Relaxed structures from a DFT study of an adatom of Fe on free-standing monolayer phosphorene

They can include metastable forms and reference structures, such as a clean host or a free molecule. Learned potentials proposed many of the starting structures, and made any amorphous part.

A slab (FeP256, charge +1, net moment 3 μB), relaxed in r2SCAN+rVV10:
257
Lattice="26.3023 0 0 0 36.6953 0 0 0 18" pbc="T T F"
P 0 31.549 7.396
P 1.654 34.834 7.407
P 24.649 34.834 7.407
P 0 36.307 7.443
P 1.647 2.744 7.541
P 24.655 2.744 7.541
P 1.693 30.137 7.516
P 24.609 30.137 7.516
P 4.939 34.816 7.52
P 21.364 34.816 7.52
P 3.301 36.296 7.509
P 6.587 36.286 7.537
P 19.716 36.286 7.536
P 23.002 36.296 7.508
P 4.931 2.716 7.558
P 8.221 2.708 7.565
P 11.508 2.707 7.568
P 14.795 2.707 7.568
P 18.081 2.708 7.565
P 21.371 2.716 7.557
P 0 4.212 7.557
P 3.301 4.203 7.559
P 6.579 4.181 7.574
P 9.865 4.18 7.575
P 13.151 4.179 7.576
P 16.437 4.18 7.575
P 19.724 4.181 7.573
P 23.002 4.203 7.559
P 1.645 7.314 7.606
P 4.935 7.309 7.607
P 8.22 7.302 7.608
P 11.508 7.299 7.609
P 14.795 7.299 7.609
P 18.082 7.302 7.608
P 21.368 7.309 7.607
P 24.657 7.314 7.606
P 0 8.783 7.617
P 3.292 8.781 7.619
P 6.58 8.776 7.621
P 9.865 8.77 7.623
P 13.151 8.769 7.624
P 16.437 8.77 7.623
P 19.722 8.776 7.621
P 23.011 8.781 7.619
P 1.651 25.61 7.625
P 4.944 25.616 7.639
P 8.225 25.632 7.649
P 18.078 25.632 7.649
P 21.359 25.616 7.639
P 24.651 25.61 7.625
P 0 27.073 7.608
P 3.297 27.079 7.619
P 6.578 27.097 7.63
P 9.865 27.106 7.638
P 13.151 27.108 7.64
P 16.438 27.106 7.638
P 19.725 27.097 7.63
P 23.005 27.079 7.619
P 4.939 30.228 7.589
P 8.221 30.226 7.598
P 11.508 30.224 7.604
P 14.795 30.224 7.604
P 18.082 30.226 7.598
P 21.363 30.228 7.589
P 3.278 31.677 7.567
P 6.58 31.701 7.585
P 9.865 31.696 7.589
P 13.151 31.695 7.592
P 16.438 31.696 7.589
P 19.723 31.701 7.585
P 23.024 31.677 7.567
P 8.226 34.809 7.555
P 11.51 34.809 7.567
P 14.793 34.809 7.567
P 18.076 34.809 7.555
P 9.868 36.282 7.557
P 13.151 36.282 7.563
P 16.434 36.282 7.557
P 1.645 11.892 7.659
P 4.933 11.89 7.659
P 8.221 11.888 7.659
P 11.508 11.886 7.659
P 14.795 11.886 7.659
P 18.081 11.888 7.659
P 21.369 11.89 7.659
P 24.658 11.892 7.659
P 0 13.36 7.67
P 3.29 13.36 7.67
P 6.578 13.359 7.671
P 9.865 13.357 7.672
P 13.151 13.356 7.672
P 16.437 13.357 7.672
P 19.724 13.359 7.671
P 23.013 13.36 7.67
P 1.645 16.467 7.688
P 4.934 16.467 7.689
P 8.222 16.468 7.69
P 11.508 16.468 7.691
P 14.794 16.468 7.691
P 18.081 16.468 7.69
P 21.368 16.467 7.689
P 24.658 16.467 7.688
P 0 17.936 7.691
P 3.289 17.936 7.692
P 6.578 17.937 7.693
P 9.865 17.937 7.694
P 13.151 17.938 7.694
P 16.437 17.937 7.694
P 19.725 17.937 7.693
P 23.013 17.936 7.692
P 1.646 21.041 7.679
P 4.936 21.043 7.682
P 8.224 21.046 7.685
P 11.509 21.05 7.687
P 14.794 21.05 7.687
P 18.079 21.046 7.685
P 21.366 21.043 7.682
P 24.656 21.041 7.679
P 0 22.509 7.672
P 3.291 22.51 7.674
P 6.579 22.514 7.678
P 9.865 22.519 7.68
P 13.151 22.521 7.681
P 16.437 22.519 7.679
P 19.723 22.514 7.678
P 23.012 22.51 7.674
P 11.509 25.637 7.652
P 14.794 25.637 7.652
P 0 0.495 9.533
P 0 32.376 9.462
P 1.558 33.925 9.458
P 24.744 33.925 9.458
P 3.28 0.399 9.613
P 6.576 0.4 9.633
P 19.727 0.4 9.633
P 23.023 0.399 9.613
P 1.678 1.915 9.632
P 4.929 1.866 9.643
P 21.374 1.866 9.642
P 24.625 1.915 9.632
P 1.642 29.393 9.635
P 24.661 29.393 9.635
P 4.927 34.022 9.623
P 21.375 34.022 9.623
P 9.863 0.406 9.651
P 13.151 0.408 9.655
P 16.439 0.406 9.65
P 8.217 1.875 9.652
P 11.506 1.878 9.657
P 14.796 1.878 9.657
P 18.085 1.875 9.652
P 0 5.003 9.658
P 3.289 4.998 9.66
P 6.575 4.987 9.672
P 9.863 4.984 9.674
P 13.151 4.983 9.675
P 16.439 4.984 9.674
P 19.728 4.987 9.672
P 23.013 4.998 9.66
P 1.647 6.468 9.687
P 4.936 6.463 9.688
P 8.221 6.455 9.69
P 11.508 6.454 9.691
P 14.795 6.454 9.691
P 18.082 6.455 9.69
P 21.366 6.463 9.688
P 24.656 6.468 9.687
P 0 9.579 9.717
P 3.289 9.577 9.719
P 6.577 9.575 9.722
P 9.864 9.571 9.723
P 13.151 9.57 9.724
P 16.439 9.571 9.723
P 19.725 9.575 9.722
P 23.013 9.577 9.719
P 1.645 11.047 9.74
P 4.934 11.046 9.741
P 8.222 11.043 9.741
P 11.508 11.041 9.741
P 14.794 11.041 9.741
P 18.081 11.043 9.741
P 21.368 11.046 9.741
P 24.657 11.047 9.74
P 1.644 24.82 9.728
P 4.934 24.821 9.74
P 8.22 24.828 9.748
P 18.083 24.827 9.748
P 21.368 24.821 9.74
P 24.658 24.82 9.728
P 0 27.925 9.683
P 3.292 27.933 9.697
P 6.574 27.949 9.711
P 19.728 27.949 9.711
P 23.011 27.933 9.697
P 9.862 27.953 9.72
P 13.151 27.953 9.722
P 16.44 27.953 9.72
P 4.926 29.414 9.685
P 8.216 29.422 9.697
P 11.506 29.424 9.704
P 14.796 29.424 9.704
P 18.086 29.422 9.697
P 21.376 29.414 9.685
P 3.287 32.546 9.663
P 6.567 32.543 9.668
P 9.859 32.534 9.675
P 13.151 32.531 9.678
P 16.443 32.534 9.674
P 19.735 32.543 9.667
P 23.015 32.546 9.663
P 8.218 34.01 9.657
P 11.507 34.003 9.666
P 14.796 34.003 9.666
P 18.085 34.01 9.657
P 0 14.167 9.766
P 3.289 14.167 9.766
P 6.577 14.166 9.768
P 9.864 14.165 9.769
P 13.151 14.164 9.769
P 16.438 14.165 9.768
P 19.725 14.166 9.768
P 23.014 14.167 9.766
P 1.645 15.637 9.775
P 4.933 15.637 9.776
P 8.221 15.636 9.777
P 11.508 15.635 9.778
P 14.794 15.635 9.778
P 18.081 15.636 9.777
P 21.369 15.637 9.776
P 24.658 15.637 9.775
P 0 18.76 9.78
P 3.289 18.76 9.781
P 6.578 18.761 9.783
P 9.865 18.761 9.784
P 13.151 18.762 9.785
P 16.437 18.761 9.784
P 19.725 18.761 9.783
P 23.013 18.76 9.781
P 1.644 20.23 9.773
P 4.933 20.231 9.776
P 8.221 20.232 9.779
P 11.508 20.233 9.781
P 14.795 20.233 9.781
P 18.081 20.232 9.779
P 21.369 20.231 9.776
P 24.658 20.23 9.773
P 0 23.351 9.753
P 3.289 23.352 9.756
P 6.58 23.352 9.762
P 9.865 23.359 9.764
P 13.151 23.361 9.765
P 16.437 23.359 9.764
P 19.723 23.352 9.762
P 23.013 23.352 9.756
P 11.507 24.831 9.75
P 14.795 24.831 9.75
Fe 0 35.237 10.604

A slab (FeP144, net moment 4 μB), relaxed in r2SCAN+rVV10:
145
Lattice="19.7268 0 0 0 27.5215 0 0 0 18" pbc="T T F"
P 18.083 25.756 7.404
P 0.071 27.154 7.388
P 16.368 27.154 7.388
P 18.083 2.799 7.464
P 0.04 4.228 7.539
P 16.399 4.228 7.539
P 1.657 2.723 7.598
P 4.934 2.694 7.605
P 8.22 2.694 7.613
P 11.505 2.694 7.605
P 14.782 2.723 7.598
P 3.306 4.183 7.592
P 6.577 4.164 7.604
P 9.862 4.164 7.604
P 13.133 4.183 7.592
P 1.65 7.303 7.586
P 4.935 7.295 7.595
P 8.22 7.29 7.596
P 11.505 7.295 7.595
P 14.789 7.303 7.586
P 18.083 7.308 7.576
P 0.005 8.773 7.58
P 3.295 8.77 7.591
P 6.579 8.763 7.596
P 9.86 8.763 7.596
P 13.144 8.77 7.591
P 16.434 8.773 7.58
P 1.644 11.883 7.604
P 4.933 11.88 7.604
P 8.22 11.877 7.604
P 11.507 11.88 7.604
P 14.796 11.883 7.604
P 18.083 11.885 7.603
P 6.577 13.348 7.61
P 9.862 13.348 7.61
P 0.001 13.354 7.612
P 3.289 13.351 7.611
P 13.15 13.351 7.611
P 16.439 13.354 7.612
P 4.936 16.46 7.636
P 8.22 16.469 7.64
P 11.503 16.46 7.636
P 3.268 27.044 7.643
P 13.171 27.043 7.643
P 6.575 27.091 7.639
P 9.864 27.091 7.639
P 1.641 16.47 7.65
P 14.799 16.47 7.65
P 18.083 16.473 7.659
P -0.001 17.943 7.686
P 3.292 17.932 7.656
P 6.575 17.936 7.655
P 9.865 17.936 7.655
P 13.147 17.932 7.656
P 16.44 17.943 7.686
P 1.632 21.055 7.733
P 4.922 21.058 7.71
P 8.22 21.057 7.7
P 11.518 21.058 7.71
P 14.807 21.056 7.733
P 3.275 22.524 7.73
P 6.57 22.522 7.711
P 9.869 22.522 7.711
P 13.164 22.524 7.731
P 1.611 25.584 7.656
P 4.938 25.61 7.671
P 8.22 25.62 7.664
P 11.501 25.609 7.671
P 14.828 25.584 7.657
P 18.083 21.021 7.759
P 16.471 22.515 7.834
P 19.695 22.514 7.834
P 16.47 0.472 9.471
P 19.696 0.472 9.472
P 18.083 1.971 9.529
P 16.442 5.011 9.642
P 19.724 5.011 9.642
P 3.282 0.407 9.711
P 6.575 0.416 9.718
P 9.864 0.416 9.718
P 13.157 0.407 9.711
P 1.664 1.906 9.703
P 4.925 1.878 9.699
P 8.22 1.887 9.707
P 11.514 1.878 9.699
P 14.775 1.906 9.703
P 3.291 5.007 9.679
P 6.574 4.999 9.69
P 9.865 4.999 9.69
P 13.148 5.007 9.679
P 1.646 6.476 9.673
P 4.936 6.475 9.686
P 8.22 6.467 9.686
P 11.504 6.475 9.686
P 14.794 6.476 9.673
P 18.083 6.482 9.661
P 0 9.581 9.675
P 3.289 9.583 9.683
P 6.576 9.581 9.687
P 9.863 9.581 9.687
P 13.15 9.583 9.683
P 16.439 9.581 9.675
P 18.083 11.05 9.688
P 1.644 11.05 9.689
P 4.933 11.051 9.691
P 8.22 11.051 9.692
P 11.506 11.051 9.691
P 14.795 11.05 9.689
P 0.002 14.153 9.712
P 3.291 14.153 9.707
P 6.578 14.153 9.706
P 9.862 14.153 9.706
P 13.149 14.153 9.707
P 16.437 14.153 9.712
P 1.647 15.621 9.729
P 4.934 15.622 9.719
P 8.22 15.624 9.72
P 11.505 15.622 9.719
P 14.792 15.621 9.729
P 18.083 15.619 9.736
Fe 18.083 26.281 9.67
P 0.016 18.714 9.798
P 3.298 18.717 9.757
P 6.577 18.736 9.755
P 9.862 18.736 9.755
P 13.141 18.717 9.757
P 16.423 18.713 9.798
P 1.66 20.185 9.808
P 4.93 20.2 9.784
P 8.22 20.205 9.776
P 11.509 20.2 9.784
P 14.779 20.185 9.808
P 18.083 20.171 9.833
P 3.282 23.387 9.806
P 6.574 23.358 9.795
P 9.865 23.358 9.795
P 13.157 23.387 9.806
P 1.57 24.789 9.802
P 4.936 24.839 9.773
P 8.22 24.827 9.768
P 11.503 24.839 9.773
P 14.869 24.789 9.803
P 0.121 23.113 9.991
P 16.318 23.113 9.991
P 18.083 24.265 10.612

A slab (FeP144, net moment 2 μB), relaxed in rev-vdW-DF2:
145
Lattice="19.8523 0 0 0 27.2467 0 0 0 18" pbc="T T F"
P 0 26.89 7.288
P 0 22.174 7.355
P 1.644 25.386 7.353
P 18.208 25.386 7.354
P 1.709 20.748 7.527
P 18.143 20.748 7.527
P 4.968 25.364 7.49
P 8.275 25.359 7.54
P 11.578 25.359 7.54
P 14.884 25.364 7.491
P 3.314 26.861 7.467
P 6.626 26.86 7.513
P 9.926 26.855 7.537
P 13.226 26.86 7.513
P 16.538 26.861 7.467
P 1.655 2.66 7.559
P 4.958 2.664 7.56
P 8.272 2.669 7.563
P 11.581 2.669 7.564
P 14.894 2.664 7.561
P 18.197 2.66 7.559
P 0 4.151 7.581
P 3.307 4.159 7.584
P 6.612 4.157 7.592
P 9.926 4.164 7.588
P 13.24 4.157 7.592
P 16.546 4.159 7.585
P 1.655 7.202 7.632
P 4.963 7.202 7.633
P 8.27 7.201 7.635
P 11.582 7.201 7.635
P 14.89 7.202 7.633
P 18.198 7.202 7.633
P 0 8.694 7.644
P 3.309 8.695 7.646
P 6.617 8.695 7.648
P 9.926 8.692 7.65
P 13.235 8.695 7.649
P 16.544 8.695 7.646
P 1.661 16.273 7.636
P 18.192 16.273 7.636
P 0 17.762 7.615
P 3.32 17.762 7.626
P 6.615 17.778 7.643
P 13.237 17.778 7.644
P 16.533 17.762 7.627
P 8.267 20.831 7.615
P 11.585 20.831 7.615
P 4.953 20.851 7.615
P 14.9 20.851 7.616
P 3.284 22.331 7.588
P 6.616 22.33 7.598
P 9.926 22.32 7.593
P 13.236 22.33 7.599
P 16.568 22.331 7.588
P 1.655 11.74 7.658
P 4.965 11.74 7.663
P 8.274 11.74 7.666
P 11.579 11.74 7.667
P 14.887 11.74 7.663
P 18.197 11.74 7.659
P 0 13.232 7.655
P 3.311 13.233 7.659
P 6.62 13.233 7.667
P 9.926 13.234 7.667
P 13.232 13.233 7.668
P 16.542 13.233 7.659
P 4.973 16.271 7.651
P 8.273 16.289 7.659
P 11.579 16.289 7.659
P 14.879 16.271 7.651
P 9.926 17.783 7.651
P 0 0.292 9.496
P 0 22.969 9.459
P 1.464 24.623 9.501
P 18.388 24.623 9.501
P 3.296 0.326 9.616
P 16.556 0.326 9.616
P 6.615 0.364 9.647
P 13.237 0.364 9.647
P 4.945 24.649 9.634
P 14.907 24.649 9.634
P 9.926 0.375 9.665
P 1.642 1.811 9.659
P 4.943 1.834 9.668
P 14.91 1.834 9.668
P 18.211 1.811 9.66
P 8.266 1.863 9.675
P 11.586 1.863 9.676
P 0 4.897 9.718
P 3.306 4.899 9.722
P 6.614 4.902 9.728
P 9.926 4.903 9.726
P 13.238 4.902 9.729
P 16.546 4.899 9.723
P 1.652 6.393 9.746
P 4.959 6.396 9.748
P 8.269 6.396 9.749
P 11.583 6.396 9.75
P 14.893 6.396 9.748
P 18.201 6.393 9.747
P 0 18.57 9.727
P 3.305 18.573 9.739
P 16.547 18.573 9.739
P 1.65 20.066 9.686
P 4.951 20.077 9.741
P 8.267 20.077 9.747
P 11.585 20.077 9.747
P 14.901 20.077 9.742
P 18.203 20.066 9.687
P 6.594 23.143 9.705
P 9.926 23.127 9.706
P 13.258 23.143 9.706
P 3.249 23.21 9.696
P 16.603 23.21 9.697
P 8.267 24.622 9.68
P 11.586 24.622 9.68
P 0 9.461 9.774
P 3.308 9.461 9.776
P 6.617 9.459 9.778
P 9.926 9.456 9.78
P 13.236 9.459 9.779
P 16.545 9.461 9.776
P 1.654 10.956 9.782
P 4.962 10.954 9.785
P 8.273 10.952 9.788
P 11.58 10.952 9.788
P 14.89 10.954 9.786
P 18.199 10.956 9.782
P 0 14.019 9.777
P 3.307 14.019 9.781
P 6.62 14.015 9.791
P 9.926 14.021 9.79
P 13.233 14.015 9.791
P 16.545 14.019 9.782
P 1.654 15.514 9.769
P 4.965 15.51 9.78
P 8.271 15.514 9.786
P 11.581 15.514 9.786
P 14.888 15.51 9.781
P 18.199 15.514 9.769
P 6.61 18.585 9.759
P 9.926 18.584 9.767
P 13.243 18.585 9.76
Fe 0 25.773 10.712

A slab (FeP256, net moment 2 μB), relaxed in r2SCAN+rVV10:
257
Lattice="26.3023 0 0 0 36.6953 0 0 0 18" pbc="T T F"
P 0 36.315 7.299
P 0 31.574 7.369
P 1.635 34.833 7.359
P 24.667 34.833 7.359
P 1.693 30.164 7.517
P 24.609 30.164 7.517
P 4.94 34.816 7.494
P 21.362 34.816 7.494
P 3.293 36.286 7.472
P 6.588 36.288 7.522
P 19.714 36.288 7.523
P 23.009 36.286 7.472
P 1.642 2.699 7.564
P 4.927 2.705 7.565
P 8.219 2.71 7.571
P 11.507 2.711 7.576
P 14.796 2.711 7.577
P 18.084 2.71 7.572
P 21.375 2.705 7.565
P 24.66 2.699 7.564
P 0 4.168 7.585
P 3.283 4.174 7.588
P 6.57 4.176 7.591
P 9.862 4.182 7.59
P 13.151 4.181 7.591
P 16.44 4.181 7.59
P 19.732 4.176 7.591
P 23.019 4.174 7.588
P 1.643 7.288 7.627
P 4.929 7.289 7.625
P 8.217 7.29 7.624
P 11.506 7.292 7.623
P 14.796 7.292 7.624
P 18.086 7.29 7.625
P 21.373 7.289 7.626
P 24.659 7.288 7.627
P 0 8.758 7.639
P 3.286 8.759 7.638
P 6.573 8.76 7.637
P 9.861 8.76 7.635
P 13.151 8.762 7.635
P 16.441 8.76 7.636
P 19.73 8.76 7.637
P 23.016 8.759 7.638
P 1.645 21.05 7.65
P 24.657 21.05 7.65
P 0 22.519 7.641
P 3.289 22.52 7.644
P 23.013 22.52 7.644
P 1.65 25.632 7.615
P 4.939 25.633 7.628
P 8.22 25.648 7.638
P 11.507 25.65 7.641
P 14.795 25.65 7.641
P 18.083 25.648 7.638
P 21.363 25.633 7.628
P 24.653 25.632 7.615
P 0 27.097 7.594
P 3.296 27.1 7.607
P 6.573 27.114 7.623
P 9.862 27.119 7.633
P 13.151 27.119 7.635
P 16.44 27.119 7.633
P 19.729 27.114 7.623
P 23.006 27.1 7.607
P 8.212 30.237 7.606
P 11.505 30.231 7.61
P 14.797 30.23 7.611
P 18.091 30.237 7.606
P 4.919 30.259 7.604
P 21.383 30.259 7.604
P 3.263 31.717 7.579
P 6.573 31.714 7.594
P 9.861 31.702 7.595
P 13.151 31.699 7.599
P 16.442 31.701 7.595
P 19.729 31.714 7.594
P 23.039 31.717 7.579
P 8.227 34.812 7.551
P 11.51 34.811 7.572
P 14.792 34.811 7.573
P 18.076 34.812 7.552
P 9.869 36.283 7.559
P 13.151 36.282 7.568
P 16.433 36.282 7.559
P 1.644 11.876 7.655
P 4.931 11.876 7.654
P 8.219 11.876 7.653
P 11.507 11.876 7.652
P 14.796 11.876 7.652
P 18.084 11.876 7.653
P 21.371 11.876 7.654
P 24.659 11.876 7.655
P 0 13.346 7.658
P 3.287 13.346 7.658
P 6.575 13.346 7.658
P 9.863 13.346 7.657
P 13.151 13.346 7.657
P 16.44 13.346 7.657
P 19.728 13.346 7.658
P 23.015 13.346 7.658
P 1.644 16.464 7.661
P 4.932 16.464 7.661
P 8.22 16.465 7.662
P 11.508 16.464 7.662
P 14.795 16.464 7.662
P 18.082 16.465 7.662
P 21.37 16.464 7.661
P 24.658 16.464 7.661
P 0 17.934 7.659
P 3.288 17.934 7.66
P 6.576 17.934 7.661
P 9.864 17.934 7.661
P 13.151 17.935 7.662
P 16.438 17.934 7.662
P 19.726 17.934 7.661
P 23.014 17.934 7.66
P 4.934 21.052 7.653
P 8.222 21.054 7.656
P 11.508 21.056 7.658
P 14.794 21.056 7.658
P 18.081 21.054 7.656
P 21.368 21.052 7.654
P 6.578 22.522 7.65
P 9.864 22.526 7.652
P 13.151 22.527 7.654
P 16.439 22.526 7.652
P 19.725 22.522 7.651
P 0 32.402 9.439
P 0 0.306 9.485
P 1.461 34.031 9.479
P 24.841 34.031 9.479
P 3.278 0.352 9.589
P 6.573 0.389 9.622
P 19.73 0.389 9.623
P 23.024 0.352 9.589
P 1.631 1.809 9.631
P 4.912 1.837 9.638
P 21.391 1.837 9.638
P 24.672 1.809 9.631
P 1.638 29.42 9.639
P 24.664 29.42 9.639
P 4.912 34.047 9.601
P 21.391 34.047 9.601
P 9.861 0.405 9.651
P 13.151 0.409 9.658
P 16.441 0.405 9.651
P 8.21 1.867 9.652
P 11.504 1.877 9.661
P 14.798 1.876 9.662
P 18.092 1.867 9.652
P 0 4.966 9.686
P 3.286 4.969 9.689
P 6.572 4.974 9.691
P 9.862 4.979 9.69
P 13.151 4.981 9.69
P 16.44 4.979 9.69
P 19.73 4.974 9.691
P 23.017 4.969 9.689
P 1.641 6.439 9.708
P 4.927 6.443 9.707
P 8.216 6.447 9.706
P 18.087 6.447 9.707
P 21.375 6.443 9.707
P 24.661 6.439 9.708
P 11.506 6.45 9.706
P 14.796 6.45 9.706
P 0 9.571 9.734
P 3.287 9.571 9.733
P 6.575 9.571 9.732
P 9.863 9.571 9.731
P 13.151 9.572 9.73
P 16.44 9.571 9.731
P 19.728 9.571 9.732
P 23.015 9.571 9.733
P 1.644 11.042 9.741
P 4.931 11.042 9.741
P 8.219 11.042 9.739
P 11.507 11.042 9.739
P 14.796 11.042 9.739
P 18.084 11.042 9.74
P 21.371 11.042 9.741
P 24.659 11.042 9.741
P 0 14.168 9.749
P 3.288 14.168 9.749
P 6.575 14.167 9.749
P 9.863 14.167 9.749
P 13.151 14.166 9.749
P 16.439 14.167 9.749
P 19.727 14.167 9.749
P 23.015 14.168 9.749
P 0 18.763 9.747
P 3.288 18.763 9.748
P 6.576 18.763 9.749
P 19.727 18.763 9.75
P 23.015 18.763 9.748
P 1.644 20.234 9.743
P 4.932 20.233 9.746
P 8.22 20.233 9.748
P 11.507 20.233 9.749
P 14.795 20.233 9.749
P 18.082 20.233 9.748
P 21.371 20.233 9.746
P 24.659 20.234 9.743
P 0 23.358 9.725
P 3.286 23.358 9.729
P 6.576 23.356 9.737
P 9.863 23.361 9.739
P 13.151 23.362 9.74
P 16.44 23.361 9.739
P 19.726 23.356 9.737
P 23.016 23.358 9.729
P 1.643 24.829 9.714
P 4.932 24.826 9.724
P 8.217 24.83 9.731
P 11.507 24.832 9.734
P 14.796 24.832 9.734
P 18.085 24.83 9.731
P 21.37 24.826 9.724
P 24.659 24.829 9.714
P 0 27.947 9.671
P 3.282 27.952 9.686
P 6.564 27.961 9.705
P 9.857 27.957 9.717
P 13.151 27.956 9.72
P 16.445 27.957 9.717
P 19.738 27.961 9.705
P 23.02 27.952 9.686
P 4.918 29.431 9.692
P 8.211 29.428 9.701
P 11.504 29.426 9.707
P 14.798 29.426 9.708
P 18.091 29.427 9.701
P 21.384 29.431 9.692
P 9.852 32.542 9.678
P 13.151 32.535 9.683
P 16.451 32.542 9.678
P 3.227 32.633 9.652
P 6.548 32.564 9.669
P 19.754 32.564 9.669
P 23.075 32.632 9.652
P 8.21 34.019 9.654
P 11.505 34.005 9.669
P 14.798 34.005 9.67
P 18.092 34.019 9.655
P 1.644 15.638 9.751
P 4.932 15.638 9.751
P 8.22 15.638 9.751
P 11.507 15.637 9.751
P 14.795 15.637 9.751
P 18.083 15.638 9.751
P 21.371 15.638 9.751
P 24.659 15.638 9.751
P 9.864 18.762 9.75
P 13.151 18.763 9.75
P 16.438 18.762 9.751
Fe 0 35.22 10.701

A slab (FeP144, charge -1, net moment 3 μB), relaxed in r2SCAN+rVV10:
145
Lattice="19.7268 0 0 0 27.5215 0 0 0 18" pbc="T T F"
P 0.085 27.135 7.26
P 16.355 27.134 7.261
P 18.083 2.759 7.411
P 4.932 2.709 7.535
P 8.219 2.712 7.545
P 11.507 2.709 7.534
P 0.027 4.201 7.493
P 3.303 4.197 7.532
P 6.575 4.179 7.546
P 9.864 4.179 7.546
P 13.136 4.198 7.531
P 16.412 4.201 7.493
P 18.083 7.307 7.544
P 1.664 2.718 7.552
P 14.775 2.719 7.551
P 1.646 7.304 7.552
P 4.934 7.306 7.561
P 8.219 7.307 7.559
P 11.505 7.306 7.561
P 14.793 7.304 7.552
P 0.002 8.775 7.563
P 3.288 8.775 7.572
P 6.577 8.778 7.574
P 9.862 8.778 7.574
P 13.151 8.775 7.571
P 16.437 8.774 7.563
P 1.641 11.893 7.608
P 4.93 11.89 7.608
P 8.22 11.888 7.609
P 11.509 11.89 7.608
P 14.798 11.893 7.608
P 18.083 11.895 7.607
P -0.001 13.364 7.625
P 3.286 13.361 7.625
P 6.576 13.358 7.625
P 9.864 13.358 7.625
P 13.153 13.36 7.624
P 16.44 13.364 7.625
P 1.619 25.576 7.569
P 4.938 25.614 7.608
P 8.219 25.618 7.602
P 11.501 25.614 7.608
P 14.82 25.576 7.568
P 18.084 25.807 7.618
P 3.267 27.046 7.564
P 13.172 27.046 7.563
P 6.577 27.089 7.568
P 9.862 27.089 7.568
P 1.637 16.476 7.675
P 4.932 16.463 7.66
P 8.22 16.469 7.664
P 11.507 16.463 7.66
P 14.802 16.476 7.674
P 18.083 16.482 7.685
P 3.289 17.936 7.673
P 6.574 17.935 7.674
P 9.866 17.935 7.674
P 13.15 17.936 7.673
P -0.002 17.951 7.703
P 16.441 17.951 7.703
P 4.918 21.047 7.702
P 8.22 21.045 7.693
P 11.522 21.047 7.701
P 1.623 21.053 7.731
P 14.816 21.054 7.731
P 3.273 22.515 7.697
P 6.569 22.508 7.683
P 9.87 22.508 7.682
P 13.166 22.515 7.697
P 18.083 21.024 7.752
P 16.477 22.522 7.804
P 19.689 22.521 7.804
P 16.462 0.368 9.358
P 19.704 0.367 9.358
P 18.083 1.85 9.455
P 3.272 0.412 9.633
P 6.574 0.426 9.64
P 9.865 0.426 9.639
P 13.167 0.413 9.632
P 1.637 1.887 9.638
P 4.917 1.877 9.621
P 8.219 1.893 9.632
P 11.522 1.877 9.62
P 14.801 1.887 9.637
P 3.293 4.996 9.625
P 6.574 5 9.637
P 9.865 5 9.637
P 13.146 4.996 9.625
P 16.446 4.982 9.597
P 19.72 4.982 9.598
P 1.638 6.453 9.632
P 4.932 6.472 9.645
P 8.219 6.466 9.642
P 11.507 6.472 9.645
P 14.801 6.453 9.631
P 18.083 6.458 9.623
P -0.002 9.572 9.665
P 3.286 9.574 9.67
P 6.576 9.577 9.672
P 9.863 9.577 9.672
P 13.153 9.574 9.67
P 16.441 9.572 9.665
P 1.641 11.042 9.687
P 4.93 11.044 9.688
P 8.22 11.047 9.689
P 11.509 11.044 9.688
P 14.798 11.042 9.687
P 18.083 11.042 9.686
P 0 14.155 9.73
P 3.287 14.154 9.725
P 6.576 14.154 9.724
P 9.863 14.154 9.724
P 13.152 14.154 9.725
P 16.439 14.155 9.73
P 4.932 15.623 9.742
P 8.22 15.623 9.743
P 11.507 15.623 9.742
P 1.558 24.812 9.739
P 8.22 24.836 9.709
P 14.881 24.813 9.739
P 4.932 24.854 9.712
P 11.507 24.854 9.712
P 1.644 15.624 9.755
P 14.795 15.624 9.754
P 18.083 15.623 9.763
P 0.013 18.736 9.813
P 3.291 18.734 9.769
P 6.575 18.747 9.768
P 9.865 18.747 9.768
P 13.148 18.734 9.768
P 16.425 18.735 9.813
P 1.657 20.209 9.818
P 4.928 20.213 9.785
P 8.22 20.215 9.777
P 11.512 20.214 9.785
P 14.783 20.209 9.818
P 18.082 20.197 9.842
P 3.271 23.413 9.756
P 6.569 23.374 9.752
P 9.869 23.374 9.751
P 13.168 23.413 9.756
Fe 18.083 26.289 9.931
P 0.118 23.132 9.963
P 16.322 23.135 9.962
P 18.084 24.204 10.74
